Relaxed crystal structures

Fe3InSi2 (P6/mmm), relaxed in r2SCAN:
{"group": "P6/mmm", "cell": {"a": 5.156, "c": 3.769}, "sites": [["Fe", "3f", 0.5, 0, 0], ["In", "1a", 0, 0, 0], ["Si", "2d", "1/3", "2/3", 0.5]]}
